Relaxed crystal structures

Ag2PtMoTe6 (P-31m), relaxed in r2SCAN+rVV10:
{"group": "P-31m", "cell": {"a": 7.258, "c": 5.852}, "sites": [["Ag", "2c", "1/3", "2/3", 0], ["Pt", "1b", 0, 0, 0.5], ["Mo", "1a", 0, 0, 0], ["Te", "6k", 0.3236, 0, 0.2594]]}

Ag2PtMoTe6 (P3m1), relaxed in r2SCAN+rVV10:
{"group": "P3m1", "cell": {"a": 3.902, "c": 20.267}, "sites": [["Mo", "1a", 0, 0, 0], ["Te", "1b", "1/3", "2/3", 0.0822], ["Te", "1b", "1/3", "2/3", 0.9179], ["Te", "1a", 0, 0, 0.243], ["Pt", "1b", "1/3", "2/3", 0.3139], ["Te", "1c", "2/3", "1/3", 0.3842], ["Te", "1a", 0, 0, 0.5293], ["Ag", "1c", "2/3", "1/3", 0.6062], ["Ag", "1a", 0, 0, 0.6841], ["Te", "1c", "2/3", "1/3", 0.7596]]}

Ag2PtMoTe6 (P-6), relaxed in r2SCAN+rVV10:
{"group": "P-6", "cell": {"a": 7.068, "c": 24.002}, "sites": [["Mo", "1a", 0, 0, 0], ["Mo", "3j", 0.4953, 0.0022, 0], ["Te", "2i", "2/3", "1/3", 0.0757], ["Te", "6l", 0.1729, 0.334, 0.0743], ["Te", "6l", 0.3613, 0.0051, 0.2112], ["Ag", "2g", 0, 0, 0.2663], ["Pt", "2h", "1/3", "2/3", 0.268], ["Pt", "2i", "2/3", "1/3", 0.2705], ["Te", "6l", 0.6345, -0.0033, 0.3317], ["Ag", "6l", 0.3874, -0.0005, 0.4226], ["Te", "2g", 0, 0, 0.4423], ["Te", "1d", "1/3", "2/3", 0.5], ["Te", "1f", "2/3", "1/3", 0.5]]}

Ag2PtMoTe6 (P21/m), relaxed in r2SCAN+rVV10:
{"group": "P2_1/m", "cell": {"a": 13.207, "b": 3.714, "c": 10.805, "beta": 83.69}, "sites": [["Mo", "2e", 0.0845, 0.25, 1.0085], ["Pt", "2e", 0.6326, 0.25, -0.0004], ["Te", "2e", 0.26, 0.25, 0.1365], ["Te", "2e", 0.4747, 0.25, 0.8601], ["Te", "2e", 0.7915, 0.25, 0.1331], ["Te", "2e", 0.9757, 0.25, 0.8149], ["Ag", "2e", 0.5117, 0.25, 0.3836], ["Ag", "2e", 0.732, 0.25, 0.6379], ["Te", "2e", 0.3303, 0.25, 0.5438], ["Te", "2e", 0.9226, 0.25, 0.4767]]}

Ag2PtMoTe6 (P3), relaxed in r2SCAN+rVV10:
{"group": "P3", "cell": {"a": 7.025, "c": 48.352}, "sites": [["Mo", "1a", 0, 0, 0], ["Mo", "3d", 0.5019, 0.0006, 0], ["Te", "1c", "2/3", "1/3", 0.0374], ["Te", "3d", 0.1655, 0.3335, 0.0373], ["Te", "1c", "2/3", "1/3", 0.9624], ["Te", "3d", 0.1643, 0.3335, 0.9628], ["Mo", "1c", "2/3", "1/3", 0.1471], ["Mo", "3d", 0.1647, 0.3327, 0.1472], ["Te", "1a", 0, 0, 0.1098], ["Te", "3d", 0.5012, -0.0002, 0.1098], ["Te", "1a", 0, 0, 0.1848], ["Te", "3d", 0.5026, -0.0001, 0.1844], ["Te", "3d", 0.3293, -0.0008, 0.2606], ["Pt", "1a", 0, 0, 0.2889], ["Pt", "1b", "1/3", "2/3", 0.2886], ["Pt", "1c", "2/3", "1/3", 0.2885], ["Te", "3d", 0.6653, 0.0002, 0.3165], ["Te", "3d", 0.3429, -0.0024, 0.3682], ["Ag", "1a", 0, 0, 0.3999], ["Pt", "1b", "1/3", "2/3", 0.397], ["Pt", "1c", "2/3", "1/3", 0.3958], ["Te", "3d", 0.6334, 0.0061, 0.428], ["Ag", "3d", 0.4381, 0.0707, 0.4763], ["Te", "1a", 0, 0, 0.4818], ["Te", "1b", "1/3", "2/3", 0.5026], ["Te", "1c", "2/3", "1/3", 0.5246], ["Te", "1a", 0, 0, 0.5388], ["Ag", "3d", 0.3532, 0.9335, 0.5511], ["Te", "3d", 0.6491, -0.0061, 0.5946], ["Ag", "1a", 0, 0, 0.6286], ["Ag", "1b", "1/3", "2/3", 0.6275], ["Ag", "1c", "2/3", "1/3", 0.6282], ["Te", "3d", 0.346, -0.0105, 0.6614], ["Ag", "3d", 0.5729, 0.9215, 0.7059], ["Te", "1a", 0, 0, 0.7166], ["Te", "1c", "2/3", "1/3", 0.7287], ["Te", "1b", "1/3", "2/3", 0.7562], ["Te", "1a", 0, 0, 0.7737], ["Ag", "3d", 0.6407, 0.0817, 0.7768], ["Te", "3d", 0.3467, 0.0036, 0.8289], ["Pt", "1a", 0, 0, 0.8561], ["Pt", "1b", "1/3", "2/3", 0.8578], ["Pt", "1c", "2/3", "1/3", 0.8585], ["Te", "3d", 0.6712, -0.0004, 0.8854]]}

Ag2PtMoTe6 (P-3), relaxed in r2SCAN+rVV10:
{"group": "P-3", "cell": {"a": 7.071, "c": 47.69}, "sites": [["Te", "2d", "1/3", "2/3", 0.0366], ["Te", "6g", 0.3332, 0.1681, 0.0367], ["Mo", "2d", "2/3", "1/3", 0.0743], ["Mo", "6g", 0.1651, 0.334, 0.0744], ["Te", "2d", "1/3", "2/3", 0.1123], ["Te", "6g", 0.3332, 0.1695, 0.1119], ["Te", "6g", 0.3339, -0.0044, 0.188], ["Pt", "2c", 0, 0, 0.2159], ["Pt", "2d", "1/3", "2/3", 0.2166], ["Pt", "2d", "2/3", "1/3", 0.2155], ["Te", "6g", 0.6692, 0.0016, 0.2442], ["Te", "6g", 0.3221, -0.0005, 0.2956], ["Pt", "2c", 0, 0, 0.3242], ["Ag", "2d", "1/3", "2/3", 0.3269], ["Ag", "2d", "2/3", "1/3", 0.3271], ["Te", "6g", 0.7018, 0.0006, 0.3588], ["Ag", "6g", 0.756, 0.7566, 0.4045], ["Te", "2d", "1/3", "2/3", 0.4188], ["Te", "2d", "2/3", "1/3", 0.4206], ["Te", "2c", 0, 0, 0.4563], ["Te", "2d", "1/3", "2/3", 0.4791], ["Ag", "6g", 0.678, 0.5773, 0.4686]]}

PtMoTe4 (P21/m), relaxed in r2SCAN+rVV10:
{"group": "P2_1/m", "cell": {"a": 13.37, "b": 3.81, "c": 9.089, "beta": 137.79}, "sites": [["Mo", "2e", 0.0931, 0.25, 0.0163], ["Pt", "2e", 0.6284, 0.25, -0.0097], ["Te", "2e", 0.3884, 0.25, 0.2335], ["Te", "2e", 0.3436, 0.25, 0.7754], ["Te", "2e", 0.9174, 0.25, 0.2253], ["Te", "2e", 0.797, 0.25, 0.6775]]}

Ag2PtMoTe6 (P-1), relaxed in r2SCAN+rVV10:
{"group": "P-1", "cell": {"a": 13.077, "b": 7.585, "c": 11.577, "alpha": 109.21, "beta": 91.53, "gamma": 89.73}, "sites": [["Mo", "2i", 0.0817, 0.1592, 0.0063], ["Mo", "2i", 0.0848, 0.6067, 0.0011], ["Pt", "2i", 0.6349, 0.1272, 0.0093], ["Pt", "2i", 0.6308, 0.6314, 0.0134], ["Te", "2i", 0.2766, 0.1911, 0.1151], ["Te", "2i", 0.2776, 0.6786, 0.1132], ["Te", "2i", 0.4645, 0.0549, 0.8646], ["Te", "2i", 0.4636, 0.5597, 0.8634], ["Te", "2i", 0.8172, 0.1855, 0.1337], ["Te", "2i", 0.808, 0.7021, 0.148], ["Te", "2i", 0.941, 0.038, 0.8292], ["Te", "2i", 0.9499, 0.5193, 0.8103], ["Ag", "2i", 0.5068, 0.044, 0.388], ["Ag", "2i", 0.5114, 0.593, 0.4006], ["Ag", "2i", 0.6787, 0.2426, 0.6449], ["Ag", "2i", 0.6745, 0.6442, 0.6431], ["Te", "2i", 0.323, 0.1344, 0.5146], ["Te", "2i", 0.3333, 0.6628, 0.5643], ["Te", "2i", 0.9228, 0.1185, 0.4839], ["Te", "2i", 0.9201, 0.6235, 0.4984]]}

PtMoTe4 (P-1), relaxed in r2SCAN+rVV10:
{"group": "P-1", "cell": {"a": 13.351, "b": 7.652, "c": 9.068, "alpha": 89.8, "beta": 137.91, "gamma": 89.59}, "sites": [["Mo", "2i", 0.0942, 0.1552, 0.0221], ["Mo", "2i", 0.0932, 0.6056, 0.0145], ["Pt", "2i", 0.6282, 0.1224, 0.9846], ["Pt", "2i", 0.6271, 0.6258, 0.9928], ["Te", "2i", 0.39, 0.1306, 0.2369], ["Te", "2i", 0.3901, 0.6189, 0.2341], ["Te", "2i", 0.3434, 0.1225, 0.7751], ["Te", "2i", 0.3416, 0.6324, 0.7767], ["Te", "2i", 0.9156, 0.1169, 0.2077], ["Te", "2i", 0.9189, 0.6266, 0.2352], ["Te", "2i", 0.8003, 0.1272, 0.6951], ["Te", "2i", 0.7933, 0.6192, 0.661]]}

Ag2PtMoTe6 (P21/c), relaxed in r2SCAN+rVV10:
{"group": "P2_1/c", "cell": {"a": 7.756, "b": 16.883, "c": 16.637, "beta": 103.44}, "sites": [["Ag", "4e", -0.0134, 0.2015, 0.2122], ["Ag", "4e", 0.1088, 0.1993, 0.4772], ["Ag", "4e", 0.3834, 0.6862, 0.0233], ["Ag", "4e", 0.4755, 0.2109, 0.2168], ["Pt", "4e", 0.0222, 0.5511, 0.7902], ["Pt", "4e", 0.4761, 0.0498, 0.7039], ["Mo", "4e", 0.1847, 0.5203, 0.5616], ["Mo", "4e", 0.362, 0.0173, 0.9338], ["Te", "4e", 0.038, 0.5465, 0.3389], ["Te", "4e", 0.0737, 0.6772, 0.8968], ["Te", "4e", 0.1162, 0.1174, 0.982], ["Te", "4e", 0.1767, 0.5167, 0.1165], ["Te", "4e", 0.2023, 0.6793, 0.1575], ["Te", "4e", 0.2346, 0.6181, 0.7032], ["Te", "4e", 0.277, 0.1178, 0.7954], ["Te", "4e", 0.2963, 0.1784, 0.3477], ["Te", "4e", 0.3137, 0.0153, 0.3854], ["Te", "4e", 0.3871, 0.628, 0.5061], ["Te", "4e", 0.4227, 0.1757, 0.5996], ["Te", "4e", 0.458, 0.0534, 0.1727]]}
